Relaxed crystal structures

Hf2Zr2C3 (C2/m), relaxed in r2SCAN:
{"group": "C2/m", "cell": {"a": 10.911, "b": 3.314, "c": 5.735, "beta": 99.52}, "sites": [["Hf", "4i", 0.3741, 0, 0.1098], ["Zr", "4i", 0.1329, 0, 0.3683], ["C", "2a", 0, 0, 0], ["C", "4i", 0.2508, 0, 0.7507]]}

Sc2Zr2C3 (C2/m), relaxed in r2SCAN:
{"group": "C2/m", "cell": {"a": 11.124, "b": 3.331, "c": 5.768, "beta": 100.86}, "sites": [["Zr", "4i", 0.3735, 0, 0.1095], ["Sc", "4i", 0.1382, 0, 0.3678], ["C", "2a", 0, 0, 0], ["C", "4i", 0.2481, 0, 0.753]]}

Sc3ZrC3 (I4132), relaxed in r2SCAN:
{"group": "I4_132", "cell": {"a": 9.449}, "sites": [["Zr", "8b", 0.875, 0.875, 0.875], ["Sc", "24g", 0.125, 0.1376, 0.3876], ["C", "24h", 0.125, 0.373, 0.877]]}

Sc3ZrC3 (I4132), relaxed in PBEsol:
{"group": "I4_132", "cell": {"a": 9.355}, "sites": [["Zr", "8b", 0.875, 0.875, 0.875], ["Sc", "24g", 0.125, 0.1368, 0.3868], ["C", "24h", 0.125, 0.3725, 0.8775]]}

Sc3Zr6C8 (P-31m), relaxed in r2SCAN:
{"group": "P-31m", "cell": {"a": 5.797, "c": 8.168}, "sites": [["Zr", "6k", 0.3542, 0, 0.1784], ["Sc", "1b", 0, 0, 0.5], ["Sc", "2d", "1/3", "2/3", 0.5], ["C", "2c", "1/3", "2/3", 0], ["C", "6k", 0.6666, 0, 0.3252]]}

Lu3ZrC3 (I4132), relaxed in r2SCAN:
{"group": "I4_132", "cell": {"a": 9.75}, "sites": [["Zr", "8b", 0.875, 0.875, 0.875], ["Lu", "24g", 0.125, 0.1368, 0.3868], ["C", "24h", 0.125, 0.3764, 0.8736]]}

Lu3Zr13C14 (Pm-3m), relaxed in r2SCAN:
{"group": "Pm-3m", "cell": {"a": 9.48}, "sites": [["Lu", "6e", 0.2523, 0, 0], ["Zr", "12h", 0.2428, 0.5, 0], ["Zr", "6f", 0.2558, 0.5, 0.5], ["Zr", "8g", 0.2515, 0.2515, 0.2515], ["C", "3d", 0.5, 0, 0], ["C", "1b", 0.5, 0.5, 0.5], ["C", "12i", 0, 0.2553, 0.2553], ["C", "12j", 0.5, 0.2505, 0.2505]]}

Lu2Zr11C12 (P-3), relaxed in r2SCAN:
{"group": "P-3", "cell": {"a": 12.09, "c": 8.205}, "sites": [["Lu", "6g", 0.1857, 0.0526, 0.1743], ["Zr", "6g", 0.6427, 0.8967, 0.1671], ["Zr", "6g", 0.4135, 0.9777, 0.1674], ["Zr", "6g", 0.4808, 0.2802, 0.1578], ["Zr", "2d", "1/3", "2/3", 0.1664], ["Zr", "1b", 0, 0, 0.5], ["Zr", "6g", 0.2301, 0.9195, 0.5004], ["Zr", "6g", 0.8525, 0.3858, 0.5093], ["C", "6g", 0.2339, 0.9199, -0.002], ["C", "6g", 0.4606, 0.8449, -0.0035], ["C", "6g", 0.8177, 0.9472, 0.3347], ["C", "6g", 0.3653, 0.1066, 0.3355], ["C", "6g", 0.5873, 0.0239, 0.3352], ["C", "6g", 0.5117, 0.7184, 0.3355]]}

Y2Zr11C12 (P-3), relaxed in r2SCAN:
{"group": "P-3", "cell": {"a": 12.156, "c": 8.246}, "sites": [["Y", "6g", 0.1861, 0.0526, 0.1739], ["Zr", "6g", 0.6399, 0.8958, 0.1683], ["Zr", "6g", 0.4144, 0.9779, 0.1676], ["Zr", "6g", 0.4823, 0.2811, 0.1575], ["Zr", "2d", "1/3", "2/3", 0.1667], ["Zr", "1b", 0, 0, 0.5], ["Zr", "6g", 0.231, 0.9185, 0.5007], ["Zr", "6g", 0.8526, 0.3864, 0.5098], ["C", "6g", 0.2377, 0.9186, -0.0017], ["C", "6g", 0.4606, 0.8446, -0.0032], ["C", "6g", 0.8144, 0.9463, 0.3392], ["C", "6g", 0.3687, 0.1081, 0.3367], ["C", "6g", 0.5867, 0.0237, 0.3353], ["C", "6g", 0.5111, 0.7184, 0.3354]]}

Lu2Zr11C12 (P-1), relaxed in r2SCAN:
{"group": "P-1", "cell": {"a": 7.467, "b": 7.511, "c": 7.508, "alpha": 107.59, "beta": 107.48, "gamma": 107.32}, "sites": [["Lu", "2i", 0.352, 0.0401, 0.118], ["Zr", "2i", 0.1241, 0.3634, 0.0427], ["Zr", "2i", 0.0428, 0.1249, 0.3648], ["Zr", "2i", 0.8088, 0.418, 0.2691], ["Zr", "2i", 0.2703, 0.8114, 0.4219], ["Zr", "2i", 0.4196, 0.2682, 0.8098], ["Zr", "1h", 0.5, 0.5, 0.5], ["C", "2i", 0.2252, 0.6837, 0.0744], ["C", "2i", 0.0768, 0.2283, 0.6912], ["C", "2i", 0.7001, 0.0818, 0.2381], ["C", "2i", 0.1524, 0.4567, 0.3822], ["C", "2i", 0.3823, 0.1531, 0.4643], ["C", "2i", 0.4588, 0.387, 0.1522]]}

Lu2Zr11C12 (R-3m), relaxed in r2SCAN:
{"group": "R-3m", "cell": {"a": 3.348, "c": 107.309}, "sites": [["Lu", "6c", 0, 0, 0.3488], ["Zr", "6c", 0, 0, 0.0405], ["Zr", "6c", 0, 0, 0.7323], ["Zr", "6c", 0, 0, 0.4242], ["Zr", "6c", 0, 0, 0.1161], ["Zr", "6c", 0, 0, 0.808], ["Zr", "3b", 0, 0, 0.5], ["C", "6c", 0, 0, 0.6939], ["C", "6c", 0, 0, 0.3861], ["C", "6c", 0, 0, 0.0782], ["C", "6c", 0, 0, 0.7702], ["C", "6c", 0, 0, 0.4621], ["C", "6c", 0, 0, 0.154]]}
